Relaxed structures from a DFT study of the reaction O-H* + ZnEt2 → O-ZnEt* + C2H6 (first ligand exchange) on hydroxylated wurtzite ZnO(0001), with 5.6 bridging OH per nm²

They can include metastable forms and reference structures, such as a clean host or a free molecule. Learned potentials proposed many of the starting structures, and made any amorphous part.

A slab (C2H16O54Zn49), relaxed in r2SCAN+rVV10 with the first 54 atoms held:
121
Lattice="11.174 0 0 -5.587 9.677 0 0 0 27.5" pbc="T T F"
H 0.863 1.576 6
H 6.45 1.576 6
H 0.863 4.802 6
H 6.45 4.801 6
H 0.863 8.027 6
H 6.45 8.027 6
O 0.86 1.577 6.964
O 6.447 1.577 6.964
O 3.672 3.197 6.997
O 9.259 3.197 6.997
O 0.86 4.803 6.964
O 6.447 4.803 6.964
O -1.915 6.423 6.997
O 3.672 6.423 6.997
O 0.86 8.028 6.964
O 6.447 8.029 6.964
O -1.915 9.648 6.997
O 3.672 9.649 6.997
Zn 4.475 1.585 7.592
Zn 10.062 1.585 7.592
Zn 1.898 3.19 7.625
Zn 7.486 3.19 7.625
Zn -1.112 4.81 7.592
Zn 4.475 4.81 7.592
Zn -3.689 6.416 7.625
Zn 1.899 6.416 7.625
Zn -1.112 8.036 7.592
Zn 4.475 8.036 7.592
Zn -3.689 9.642 7.625
Zn 1.898 9.642 7.625
O 4.606 1.587 9.586
O 10.193 1.587 9.586
O 1.751 3.179 9.559
O 7.339 3.179 9.559
O -0.981 4.812 9.586
O 4.606 4.812 9.586
O 1.752 6.405 9.559
O 7.339 6.405 9.559
O -0.981 8.038 9.586
O 4.606 8.038 9.586
O -3.836 9.63 9.559
O 1.751 9.63 9.559
Zn 3.638 3.2 10.166
Zn 9.225 3.2 10.166
Zn -1.949 6.425 10.166
Zn 3.638 6.425 10.166
Zn -1.949 9.651 10.166
Zn 3.638 9.651 10.166
Zn 0.864 1.565 10.272
Zn 6.451 1.565 10.272
Zn 0.864 4.791 10.272
Zn 6.451 4.79 10.272
Zn 0.864 8.016 10.272
Zn 6.451 8.016 10.272
O 3.6 3.188 12.119
O 9.176 3.215 12.143
O -2.021 6.408 12.116
O 3.56 6.418 12.143
O -1.991 9.632 12.122
O 3.615 9.658 12.123
O 0.892 1.551 12.223
O 6.482 1.596 12.217
O 6.454 4.782 12.227
O 0.901 8.033 12.237
O 6.459 8.027 12.222
O 0.874 4.801 12.258
Zn 4.57 1.569 12.675
Zn 10.153 1.603 12.687
Zn -1.05 4.83 12.736
Zn 4.549 4.809 12.697
Zn -1.033 8.009 12.665
Zn 4.552 8.028 12.694
Zn 1.799 3.16 12.901
Zn 7.346 6.404 12.931
Zn 1.805 9.673 12.908
Zn 7.37 3.193 12.989
Zn 1.766 6.419 12.979
Zn -3.789 9.617 12.956
O 4.552 1.543 14.591
O 10.164 1.647 14.618
O 4.473 4.804 14.625
O -1.025 7.936 14.577
O 4.496 8.029 14.623
O -1.061 4.897 14.685
O 7.459 0.048 14.892
O 1.833 3.116 14.903
O 7.286 6.395 14.901
O -3.742 9.592 14.95
O 7.393 3.201 14.993
O 1.716 6.421 15.079
Zn 9.349 0.016 15.3
Zn 3.74 3.141 15.307
Zn -1.864 3.238 15.346
Zn -1.81 9.581 15.312
Zn 0.739 4.686 15.414
Zn 3.686 6.423 15.357
Zn -1.998 6.466 15.396
Zn 0.732 8.175 15.43
Zn 0.732 1.529 15.543
Zn 6.249 1.536 15.635
Zn 6.23 4.79 15.568
Zn 6.257 8.008 15.566
O -0.224 9.5 16.642
O 5.271 3.136 16.7
O -0.228 3.302 16.691
O 5.256 6.406 16.714
O 5.331 9.671 16.672
O -1.64 6.954 17.277
H 10.808 0.023 17.626
H 5.123 3.071 17.648
H -0.308 3.418 17.642
H 5.137 6.403 17.668
H -2.115 6.425 17.923
Zn -1.083 8.728 18.102
H 3.345 1.492 19.703
C -1.663 9.074 19.929
H -2.685 8.696 20.049
H 5.001 1.27 20.243
C 3.987 0.872 20.336
H -1.047 8.474 20.608
H 3.67 1.037 21.372

A slab (C2H16O54Zn49), relaxed in r2SCAN+rVV10 with the first 54 atoms held:
121
Lattice="11.174 0 0 -5.587 9.677 0 0 0 27.5" pbc="T T F"
H 0.863 1.576 6
H 6.45 1.576 6
H 0.863 4.802 6
H 6.45 4.802 6
H 0.863 8.027 6
H 6.45 8.027 6
O 0.86 1.577 6.964
O 6.447 1.577 6.964
O 3.672 3.197 6.997
O 9.259 3.197 6.997
O 0.86 4.803 6.964
O 6.447 4.803 6.964
O -1.915 6.423 6.997
O 3.672 6.423 6.997
O 0.86 8.028 6.964
O 6.447 8.029 6.964
O -1.915 9.648 6.997
O 3.672 9.648 6.997
Zn 4.475 1.585 7.592
Zn 10.062 1.585 7.592
Zn 1.898 3.19 7.626
Zn 7.486 3.19 7.626
Zn -1.112 4.81 7.592
Zn 4.475 4.81 7.592
Zn -3.688 6.416 7.626
Zn 1.898 6.416 7.626
Zn -1.112 8.036 7.592
Zn 4.475 8.036 7.592
Zn -3.688 9.642 7.626
Zn 1.898 9.642 7.626
O 4.606 1.587 9.586
O 10.193 1.587 9.586
O 1.752 3.179 9.559
O 7.339 3.179 9.559
O -0.981 4.812 9.586
O 4.606 4.812 9.586
O 1.752 6.405 9.559
O 7.339 6.405 9.559
O -0.981 8.038 9.586
O 4.606 8.038 9.586
O -3.836 9.63 9.559
O 1.752 9.63 9.559
Zn 3.638 3.2 10.166
Zn 9.225 3.2 10.166
Zn -1.949 6.425 10.166
Zn 3.638 6.425 10.166
Zn -1.949 9.651 10.166
Zn 3.638 9.651 10.166
Zn 0.864 1.565 10.272
Zn 6.451 1.565 10.272
Zn 0.864 4.791 10.272
Zn 6.451 4.79 10.272
Zn 0.864 8.016 10.272
Zn 6.451 8.016 10.272
O 3.602 3.186 12.121
O 9.177 3.214 12.141
O -2.02 6.41 12.114
O 3.561 6.419 12.143
O -1.993 9.633 12.121
O 3.614 9.659 12.123
O 0.894 1.55 12.223
O 6.48 1.595 12.218
O 6.454 4.783 12.226
O 0.9 8.033 12.238
O 6.46 8.029 12.223
O 0.877 4.801 12.257
Zn 4.569 1.566 12.681
Zn 10.155 1.602 12.687
Zn -1.048 4.83 12.73
Zn 4.548 4.809 12.696
Zn -1.035 8.012 12.667
Zn 4.553 8.029 12.693
Zn 1.799 3.159 12.901
Zn 7.346 6.405 12.929
Zn 1.806 9.673 12.906
Zn 7.37 3.193 12.985
Zn 1.767 6.42 12.978
Zn -3.787 9.618 12.962
O 4.55 1.537 14.6
O 10.166 1.646 14.617
O 4.472 4.805 14.624
O -1.026 7.941 14.578
O 4.495 8.031 14.622
O -1.059 4.896 14.676
O 7.457 0.049 14.893
O 1.833 3.117 14.904
O 7.285 6.394 14.897
O 7.395 3.201 14.987
O -3.742 9.592 14.957
O 1.715 6.423 15.077
Zn 9.348 0.018 15.301
Zn 3.74 3.141 15.304
Zn -1.863 3.239 15.339
Zn -1.812 9.576 15.336
Zn 0.737 4.688 15.411
Zn 3.685 6.424 15.355
Zn -1.998 6.463 15.391
Zn 0.731 8.177 15.422
Zn 0.732 1.53 15.548
Zn 6.253 1.541 15.629
Zn 6.231 4.792 15.564
Zn 6.256 8.007 15.566
O 5.279 3.144 16.694
O -0.233 3.307 16.687
O 5.255 6.412 16.713
O -0.229 9.501 16.654
O 5.325 9.675 16.676
O -1.613 6.934 17.26
H 10.794 0.026 17.629
H 5.142 3.092 17.644
H -0.318 3.427 17.637
H 5.141 6.414 17.667
H -2.04 6.381 17.92
Zn -0.896 8.638 18.151
H -2.994 7.292 20.022
C -1.244 8.599 20.067
H -1.479 6.438 20.288
H -1.79 9.506 20.349
C -2.022 7.36 20.518
H -0.291 8.657 20.602
H -2.213 7.353 21.597

A slab (C2H16O54Zn49), relaxed in r2SCAN+rVV10 with the first 54 atoms held:
121
Lattice="11.174 0 0 -5.587 9.677 0 0 0 27.5" pbc="T T F"
H 0.863 1.576 6
H 6.45 1.576 6
H 0.863 4.802 6
H 6.45 4.802 6
H 0.863 8.027 6
H 6.45 8.027 6
O 0.86 1.577 6.964
O 6.447 1.577 6.964
O 3.672 3.197 6.997
O 9.259 3.197 6.997
O 0.86 4.803 6.964
O 6.447 4.803 6.964
O -1.915 6.423 6.997
O 3.672 6.423 6.997
O 0.86 8.028 6.964
O 6.447 8.029 6.964
O -1.915 9.648 6.997
O 3.672 9.648 6.997
Zn 4.475 1.585 7.592
Zn 10.062 1.585 7.592
Zn 1.898 3.19 7.626
Zn 7.486 3.19 7.626
Zn -1.112 4.81 7.592
Zn 4.475 4.81 7.592
Zn -3.688 6.416 7.626
Zn 1.898 6.416 7.626
Zn -1.112 8.036 7.592
Zn 4.475 8.036 7.592
Zn -3.688 9.642 7.626
Zn 1.898 9.642 7.626
O 4.606 1.587 9.586
O 10.193 1.587 9.586
O 1.752 3.179 9.559
O 7.339 3.179 9.559
O -0.981 4.812 9.586
O 4.606 4.812 9.586
O 1.752 6.405 9.559
O 7.339 6.405 9.559
O -0.981 8.038 9.586
O 4.606 8.038 9.586
O -3.836 9.63 9.559
O 1.752 9.63 9.559
Zn 3.638 3.2 10.166
Zn 9.225 3.2 10.166
Zn -1.949 6.425 10.166
Zn 3.638 6.425 10.166
Zn -1.949 9.651 10.166
Zn 3.638 9.651 10.166
Zn 0.864 1.565 10.272
Zn 6.451 1.565 10.272
Zn 0.864 4.791 10.272
Zn 6.451 4.79 10.272
Zn 0.864 8.016 10.272
Zn 6.451 8.016 10.272
O 3.616 3.22 12.132
O 9.196 3.193 12.11
O -2.005 6.418 12.13
O 3.579 6.43 12.132
O -2.024 9.648 12.145
O 3.562 9.644 12.105
O 0.913 1.581 12.231
O 6.452 1.556 12.22
O 0.89 4.817 12.221
O 6.476 4.78 12.244
O 0.864 8.004 12.23
O 6.476 8.023 12.249
Zn 10.153 1.563 12.641
Zn 4.543 1.582 12.697
Zn -1.018 4.808 12.687
Zn 4.557 4.841 12.716
Zn -1.042 8.036 12.701
Zn 4.541 8.049 12.682
Zn 7.401 3.141 12.903
Zn 1.801 3.219 12.923
Zn 7.375 6.399 12.937
Zn 1.766 9.617 12.939
Zn 1.783 6.413 12.996
Zn -3.823 9.643 12.987
O 10.152 1.52 14.542
O 4.495 1.606 14.63
O -1.06 4.798 14.605
O -1.123 8.041 14.632
O 4.525 8.12 14.596
O 4.582 4.919 14.665
O 7.459 3.076 14.897
O 1.866 3.269 14.91
O 1.731 9.606 14.918
O 7.367 6.346 14.989
O 1.8 6.42 14.991
O -3.869 9.648 15.068
Zn 9.22 0.014 15.347
Zn -1.792 3.138 15.321
Zn 3.757 3.271 15.31
Zn -1.871 6.392 15.334
Zn 6.383 4.654 15.378
Zn 3.711 6.526 15.397
Zn -1.909 9.667 15.355
Zn 0.711 1.702 15.46
Zn 6.265 7.963 15.479
Zn 6.258 1.529 15.553
Zn 0.651 4.765 15.64
Zn 0.643 8.007 15.575
O -0.249 3.06 16.655
O 5.381 3.275 16.658
O -0.319 6.386 16.704
O -0.33 9.659 16.704
O 5.041 7.057 16.873
O 10.096 0.309 17.1
H 5.343 6.442 17.547
H 5.309 3.29 17.616
H 4.57 9.147 17.575
H -0.439 6.338 17.657
H -0.425 9.667 17.661
Zn -0.886 2.053 18.104
C 9.788 2.192 19.979
H -1.956 4.299 20.027
H 8.771 1.8 20.087
H -0.288 4.011 20.484
H -0.75 1.509 20.553
C -1.299 3.606 20.559
H -1.583 3.643 21.617
